Relaxed structures: Pm-3m CsBr(110) on F-43m TaRuSb(110)

1 cell of CsBr(110) on 1 of TaRuSb(110), with [001] along [1-10]; the film is strained by +1.7% and +1.7% in the plane and −0.7% along its normal. The learned potential PET-MAD placed the film on the substrate, for up to three pairs of terminations. DFT then relaxed up to 6 Å on each side of the interface, with the rest of the substrate held and the rest of the film rigid, and the same atoms of each slab alone.

The interface (6 Br, 6 Cs, 11 Ru, 11 Sb and 11 Ta atoms), relaxed in r2SCAN+rVV10:
45
Lattice="4.342 0 0 0 6.1405 0 0 0 53.76" pbc="T T F"
Sb 0.003 2.966 6.974
Ru 2.176 4.646 7.285
Ta 0.002 6.138 7.286
Ru 0 1.496 9.326
Ta 2.173 3.086 9.256
Sb 2.171 0.018 9.381
Sb 0 3.068 11.469
Ru 2.171 4.607 11.503
Ta 0.002 6.13 11.515
Sb 2.171 0 13.654
Ru 0 1.535 13.654
Ta 2.171 3.07 13.654
Ta 0 0 15.825
Sb 0 3.07 15.825
Ru 2.171 4.605 15.825
Sb 2.171 0 17.996
Ru 0 1.535 17.996
Ta 2.171 3.07 17.996
Ta 0 0 20.167
Sb 0 3.07 20.167
Ru 2.171 4.605 20.167
Sb 2.171 0 22.338
Ru 0 1.535 22.338
Ta 2.171 3.07 22.338
Ta 0 0.008 24.507
Sb 0 3.079 24.507
Ru 2.171 4.617 24.506
Sb 2.171 0.065 26.634
Ru 0 1.532 26.671
Ta 2.171 3.127 26.718
Ru 2.171 4.656 28.697
Ta 0 6.092 28.805
Sb 0 2.947 28.939
Br 0.001 5.976 31.595
Cs 2.172 2.827 31.92
Cs 2.174 6.02 34.747
Br 0.002 2.97 34.839
Cs 2.174 2.978 37.758
Br 0.003 6.049 37.758
Br 0.003 2.978 40.755
Cs 2.174 6.049 40.755
Cs 2.185 2.987 43.763
Br 4.336 6.046 43.768
Cs 2.178 6.049 46.747
Br 0.005 2.975 46.762

The strained slab of Pm-3m CsBr(110) alone (6 Br and 6 Cs atoms), relaxed in r2SCAN+rVV10:
12
Lattice="4.342 0 0 0 6.1405 0 0 0 28.8" pbc="T T F"
Cs 2.181 3.051 6.907
Br 0.002 6.113 6.888
Br 0.009 3.051 9.877
Cs 2.176 6.12 9.89
Cs 2.176 3.05 12.908
Br 0.005 6.12 12.908
Br 0.005 3.05 15.906
Cs 2.176 6.12 15.906
Cs 2.187 3.058 18.913
Br 4.338 6.117 18.919
Br 0.007 3.046 21.912
Cs 2.18 6.12 21.897
